Relaxed crystal structures

CaGe2Bi2 (P63/mmc), relaxed in r2SCAN:
{"group": "P6_3/mmc", "cell": {"a": 4.206, "c": 19.341}, "sites": [["Ca", "2c", "1/3", "2/3", 0.25], ["Ge", "4e", 0, 0, 0.1497], ["Bi", "4f", "1/3", "2/3", 0.5773]]}

CaGe2Bi2 (R-3m), relaxed in r2SCAN:
{"group": "R-3m", "cell": {"a": 4.31, "c": 26.62}, "sites": [["Ca", "3a", 0, 0, 0], ["Ge", "6c", 0, 0, 0.2003], ["Bi", "6c", 0, 0, 0.4133]]}

CaGe2Bi2 (P-1), relaxed in r2SCAN:
{"group": "P-1", "cell": {"a": 8.164, "b": 4.188, "c": 10.076, "alpha": 90.05, "beta": 83, "gamma": 120.85}, "sites": [["Ca", "2i", 0.2493, -0.2494, 0.003], ["Bi", "2i", 0.4639, 0.4969, 0.1953], ["Bi", "2i", 0.9575, 0.9245, 0.1958], ["Ge", "2i", 0.426, 0.6679, 0.4595], ["Ge", "2i", 0.9253, 0.6835, 0.4599]]}

CaGe2As2 (P-1), relaxed in r2SCAN:
{"group": "P-1", "cell": {"a": 7.66, "b": 4.188, "c": 8.815, "alpha": 89.14, "beta": 88.94, "gamma": 119.43}, "sites": [["Ca", "2i", 0.238, -0.1597, 0.0497], ["As", "2i", 0.5004, 0.579, 0.1833], ["As", "2i", 0.8586, 0.749, 0.1904], ["Ge", "2i", 0.4346, 0.6839, 0.4429], ["Ge", "2i", 0.912, 0.676, 0.4622]]}

CaGe2Bi2 (P-1), relaxed in r2SCAN:
{"group": "P-1", "cell": {"a": 6.746, "b": 6.491, "c": 51.222, "alpha": 88.15, "beta": 91.92, "gamma": 90.91}, "sites": [["Ge", "2i", 0.0868, 0.0576, 0.0197], ["Ge", "2i", 0.0855, 0.4323, 0.0197], ["Ge", "2i", 0.4243, 0.5578, 0.0197], ["Ge", "2i", 0.4231, 0.9325, 0.0197], ["Ge", "2i", 0.5968, 0.0476, 0.0592], ["Ge", "2i", 0.5955, 0.4225, 0.0592], ["Ge", "2i", 0.9341, 0.5478, 0.0592], ["Ge", "2i", 0.9328, 0.9227, 0.0592], ["Ge", "2i", 0.1062, 0.0364, 0.0988], ["Ge", "2i", 0.1051, 0.4132, 0.0987], ["Ge", "2i", 0.4443, 0.5373, 0.0987], ["Ge", "2i", 0.4433, 0.9141, 0.0988], ["Ge", "2i", 0.6094, 0.0123, 0.14], ["Ge", "2i", 0.6086, 0.4154, 0.1398], ["Ge", "2i", 0.9613, 0.5146, 0.1398], ["Ge", "2i", 0.9607, 0.9176, 0.14], ["Bi", "2i", 0.0978, 0.2103, 0.1778], ["Bi", "2i", 0.4911, 0.7007, 0.1778], ["Ca", "2i", 0.5954, 0.1981, 0.1974], ["Ca", "2i", 0.0031, 0.7034, 0.1974], ["Bi", "2i", 0.3119, 0.9386, 0.2471], ["Bi", "2i", 0.8118, 0.9385, 0.2476], ["Bi", "2i", 0.3108, 0.4397, 0.2437], ["Bi", "2i", 0.8126, 0.4377, 0.2498], ["Ca", "2i", 0.0773, 0.1744, 0.297], ["Ca", "2i", 0.5712, 0.6775, 0.297], ["Bi", "2i", 0.5784, 0.1737, 0.3107], ["Bi", "2i", 0.0768, 0.6714, 0.3107], ["Bi", "2i", 0.8381, 0.412, 0.3528], ["Bi", "2i", 0.3381, 0.912, 0.3526], ["Ca", "2i", 0.3412, 0.4088, 0.3652], ["Ca", "2i", 0.8412, 0.9089, 0.3651], ["Bi", "2i", 0.1046, 0.1455, 0.4181], ["Bi", "2i", 0.604, 0.147, 0.4133], ["Bi", "2i", 0.1024, 0.6466, 0.4133], ["Bi", "2i", 0.6044, 0.6454, 0.4182], ["Ca", "2i", 0.8666, 0.3834, 0.4661], ["Ca", "2i", 0.3665, 0.8835, 0.4661], ["Bi", "2i", 0.8697, 0.8802, 0.4789], ["Bi", "2i", 0.3698, 0.3803, 0.4789]]}

CaGe2Bi2 (Pbcm), relaxed in r2SCAN:
{"group": "Pbcm", "cell": {"a": 13.351, "b": 6.74, "c": 6.229}, "sites": [["Ge", "8e", 0.082, 0.5728, 0.0454], ["Bi", "4d", 0.2276, 0.0623, 0.25], ["Ca", "4d", 0.3101, 0.5536, 0.25], ["Bi", "4c", 0.4865, 0.25, 0]]}

CaGe2Bi2 (P-1), relaxed in r2SCAN:
{"group": "P-1", "cell": {"a": 6.737, "b": 6.584, "c": 50.922, "alpha": 86.48, "beta": 86.87, "gamma": 91.05}, "sites": [["Ge", "2i", 0.8315, 0.0633, 0.0006], ["Ge", "2i", 0.8305, 0.4367, -0.0006], ["Ge", "2i", 0.3165, 0.045, 0.039], ["Ge", "2i", 0.3128, 0.4169, 0.0404], ["Ge", "2i", 0.6523, 0.5451, 0.0391], ["Ge", "2i", 0.6519, 0.917, 0.0405], ["Ge", "2i", 0.8, 0.0256, 0.0803], ["Ge", "2i", 0.7969, 0.3976, 0.0785], ["Ge", "2i", 0.1337, 0.5252, 0.0803], ["Ge", "2i", 0.1349, 0.8974, 0.0784], ["Ge", "2i", 0.2918, 0.0116, 0.1167], ["Ge", "2i", 0.2729, 0.381, 0.1207], ["Ge", "2i", 0.613, 0.5115, 0.1171], ["Ge", "2i", 0.6256, 0.8809, 0.1208], ["Ge", "2i", 0.7195, 0.9373, 0.1665], ["Ge", "2i", 0.1492, 0.4382, 0.1669], ["Bi", "2i", 0.7378, 0.3642, 0.1644], ["Bi", "2i", 0.1341, 0.8715, 0.1648], ["Ca", "2i", 0.849, 0.6341, 0.2137], ["Ca", "2i", 0.3823, 0.1404, 0.2073], ["Bi", "2i", 0.8664, 0.1276, 0.2283], ["Bi", "2i", 0.3534, 0.6281, 0.2264], ["Bi", "2i", 0.0962, 0.3595, 0.2696], ["Bi", "2i", 0.5882, 0.8522, 0.2685], ["Ca", "2i", 0.0871, 0.8537, 0.2804], ["Ca", "2i", 0.5886, 0.3465, 0.2805], ["Bi", "2i", 0.3208, 0.0809, 0.3336], ["Bi", "2i", 0.8243, 0.0848, 0.3287], ["Bi", "2i", 0.3237, 0.5845, 0.3284], ["Bi", "2i", 0.8205, 0.5812, 0.3335], ["Ca", "2i", 0.0487, 0.3059, 0.3817], ["Ca", "2i", 0.5503, 0.8076, 0.3817], ["Bi", "2i", 0.0442, 0.7997, 0.3943], ["Bi", "2i", 0.5436, 0.3012, 0.3943], ["Bi", "2i", 0.2766, 0.0304, 0.4367], ["Bi", "2i", 0.7763, 0.5304, 0.4368], ["Ca", "2i", 0.2709, 0.5242, 0.4494], ["Ca", "2i", 0.7712, 0.0242, 0.4494], ["Bi", "2i", 0.0011, 0.7514, 0.4976], ["Bi", "2i", 0.499, 0.7486, 0.5025]]}

CaGe2Bi2 (P-3), relaxed in r2SCAN:
{"group": "P-3", "cell": {"a": 8.052, "c": 42.348}, "sites": [["Ge", "2d", "1/3", "2/3", 0.0121], ["Ge", "6g", 0.8335, 0.6666, 0.0121], ["Ca", "2c", 0, 0, 0.0578], ["Ca", "6g", 0.4998, 0, 0.0578], ["Ge", "2d", "2/3", "1/3", 0.1063], ["Ge", "6g", 0.1672, 0.3334, 0.1062], ["Ge", "2c", 0, 0, 0.1321], ["Ge", "6g", 0.4995, 0.0004, 0.1322], ["Ca", "2d", "2/3", "1/3", 0.1816], ["Ca", "6g", 0.1696, 0.3332, 0.1811], ["Ge", "2d", "1/3", "2/3", 0.2254], ["Ge", "6g", 0.8302, 0.6695, 0.2257], ["Bi", "2c", 0, 0, 0.2609], ["Bi", "6g", 0.5042, 0.0003, 0.2597], ["Bi", "6g", 0.3302, 0, 0.3403], ["Bi", "6g", 0.6643, -0.0002, 0.377], ["Bi", "2c", 0, 0, 0.4346], ["Bi", "2d", "1/3", "2/3", 0.4348], ["Bi", "2d", "2/3", "1/3", 0.4347], ["Bi", "6g", 0.3329, 0.0001, 0.4713]]}

CaGe2Bi2 (P21/m), relaxed in r2SCAN:
{"group": "P2_1/m", "cell": {"a": 5.277, "b": 4.187, "c": 103.619, "beta": 88.63}, "sites": [["Ge", "2e", 0.1232, 0.25, 0], ["Ge", "2e", 0.3674, 0.25, 0.0198], ["Ge", "2e", 0.614, 0.75, 0.0197], ["Ge", "2e", 0.1046, 0.25, 0.0395], ["Ge", "2e", 0.8581, 0.75, 0.0394], ["Ge", "2e", 0.3486, 0.25, 0.0592], ["Ge", "2e", 0.5953, 0.75, 0.0591], ["Ge", "2e", 0.0861, 0.25, 0.079], ["Ge", "2e", 0.8396, 0.75, 0.0788], ["Ge", "2e", 0.3298, 0.25, 0.0988], ["Ge", "2e", 0.576, 0.75, 0.0985], ["Ge", "2e", 0.0674, 0.25, 0.1186], ["Ge", "2e", 0.8226, 0.75, 0.1181], ["Ge", "2e", 0.3006, 0.25, 0.1388], ["Ge", "2e", 0.5511, 0.75, 0.1374], ["Ge", "2e", 0.1188, 0.25, 0.161], ["Bi", "2e", 0.7653, 0.75, 0.1613], ["Ca", "2e", 0.2571, 0.75, 0.1827], ["Bi", "2e", 0.7636, 0.25, 0.1921], ["Bi", "2e", 0.8938, 0.75, 0.2129], ["Ca", "2e", 0.4044, 0.25, 0.2199], ["Bi", "2e", 0.3468, 0.75, 0.246], ["Bi", "2e", 0.9118, 0.25, 0.2425], ["Ca", "2e", 0.8662, 0.75, 0.2687], ["Bi", "2e", 0.378, 0.25, 0.2762], ["Bi", "2e", 0.5107, 0.75, 0.2973], ["Ca", "2e", 0.0234, 0.25, 0.305], ["Bi", "2e", -0.0306, 0.75, 0.3312], ["Bi", "2e", 0.5408, 0.25, 0.3277], ["Ca", "2e", 0.4871, 0.75, 0.3539], ["Bi", "2e", -0.0006, 0.25, 0.3616], ["Bi", "2e", 0.1328, 0.75, 0.3826], ["Ca", "2e", 0.6451, 0.25, 0.3902], ["Bi", "2e", 0.5911, 0.75, 0.4165], ["Bi", "2e", 0.1638, 0.25, 0.4129], ["Ca", "2e", 0.1093, 0.75, 0.4392], ["Bi", "2e", 0.6217, 0.25, 0.4468], ["Bi", "2e", 0.7554, 0.75, 0.4679], ["Ca", "2e", 0.2678, 0.25, 0.4755], ["Bi", "2e", 0.2138, 0.75, 0.5018]]}

CaGe2Bi2 (P-1), relaxed in r2SCAN:
{"group": "P-1", "cell": {"a": 5.218, "b": 4.2, "c": 103.727, "alpha": 90.02, "beta": 91.45, "gamma": 90.39}, "sites": [["Ge", "2i", 0.1319, -0.0002, 0.0099], ["Ge", "2i", 0.378, 0.5008, 0.0099], ["Ge", "2i", 0.8879, 0.0015, 0.0296], ["Ge", "2i", 0.6419, 0.5004, 0.0296], ["Ge", "2i", 0.1518, 0.001, 0.0494], ["Ge", "2i", 0.3979, 0.502, 0.0494], ["Ge", "2i", 0.9078, 0.0027, 0.0692], ["Ge", "2i", 0.6617, 0.5015, 0.0692], ["Ge", "2i", 0.1718, 0.0021, 0.0889], ["Ge", "2i", 0.4177, 0.5033, 0.0889], ["Ge", "2i", 0.9278, 0.0041, 0.1087], ["Ge", "2i", 0.6816, 0.5024, 0.1087], ["Ge", "2i", 0.1896, 0.002, 0.1286], ["Ge", "2i", 0.4401, 0.5058, 0.1286], ["Ge", "2i", 0.964, 0.0169, 0.149], ["Ge", "2i", 0.6852, 0.4912, 0.1491], ["Bi", "2i", 0.3347, 0.2467, 0.1679], ["Ca", "2i", 0.8401, 0.7525, 0.1772], ["Bi", "2i", 0.8103, 0.2555, 0.2027], ["Bi", "2i", 0.3638, 0.7557, 0.2003], ["Ca", "2i", 0.3398, 0.2565, 0.2262], ["Bi", "2i", 0.8555, 0.7549, 0.2338], ["Bi", "2i", 0.0013, 0.2563, 0.2549], ["Ca", "2i", 0.5182, 0.7556, 0.2623], ["Bi", "2i", 0.4927, 0.2563, 0.2885], ["Bi", "2i", 0.0518, 0.7534, 0.2851], ["Ca", "2i", 0.0272, 0.2549, 0.3113], ["Bi", "2i", 0.5445, 0.7544, 0.3189], ["Bi", "2i", 0.692, 0.256, 0.34], ["Ca", "2i", 0.2095, 0.755, 0.3475], ["Bi", "2i", 0.184, 0.2557, 0.3738], ["Bi", "2i", 0.7439, 0.7531, 0.3704], ["Ca", "2i", 0.7185, 0.2538, 0.3966], ["Bi", "2i", 0.2359, 0.7527, 0.4042], ["Bi", "2i", 0.3835, 0.2543, 0.4252], ["Ca", "2i", 0.9008, 0.753, 0.4328], ["Bi", "2i", 0.8749, 0.2531, 0.4591], ["Bi", "2i", 0.4349, 0.7505, 0.4557], ["Ca", "2i", 0.4089, 0.2505, 0.4819], ["Bi", "2i", 0.9262, 0.7492, 0.4895]]}

CaGe2Bi2 (P21/m), relaxed in r2SCAN:
{"group": "P2_1/m", "cell": {"a": 5.223, "b": 4.172, "c": 13.292, "beta": 93.92}, "sites": [["Ge", "2e", 0.3741, 0.25, 0.0113], ["Ge", "2e", 0.2278, 0.25, 0.1833], ["Bi", "2e", 0.8704, 0.75, 0.1809], ["Ca", "2e", 0.398, 0.75, 0.351], ["Bi", "2e", 0.918, 0.25, 0.4196]]}

CaGe2Bi2 (P21/m), relaxed in r2SCAN:
{"group": "P2_1/m", "cell": {"a": 7.915, "b": 4.201, "c": 36.213, "beta": 92.43}, "sites": [["Ca", "2e", 0.0385, 0.25, 0.1543], ["Ca", "2e", 0.2321, 0.25, 0.013], ["Ca", "2e", 0.4765, 0.25, 0.1238], ["Ca", "2e", 0.6272, 0.25, 0.2286], ["Ge", "2e", 0.0163, 0.25, 0.5935], ["Ge", "2e", 0.2532, 0.25, 0.4815], ["Ge", "2e", 0.2657, 0.25, 0.6352], ["Ge", "2e", 0.4874, 0.25, 0.4391], ["Ge", "2e", 0.5221, 0.25, 0.5992], ["Ge", "2e", 0.7397, 0.25, 0.4809], ["Ge", "2e", 0.7884, 0.25, 0.6368], ["Ge", "2e", 0.9901, 0.25, 0.4436], ["Bi", "2e", 0.0312, 0.25, 0.7694], ["Bi", "2e", 0.1639, 0.25, 0.3145], ["Bi", "2e", 0.2651, 0.25, 0.8376], ["Bi", "2e", 0.4874, 0.25, 0.9436], ["Bi", "2e", 0.6601, 0.25, 0.8045], ["Bi", "2e", 0.7746, 0.25, 0.3172], ["Bi", "2e", 0.8308, 0.25, 0.0616], ["Bi", "2e", 0.8697, 0.25, 0.9177]]}
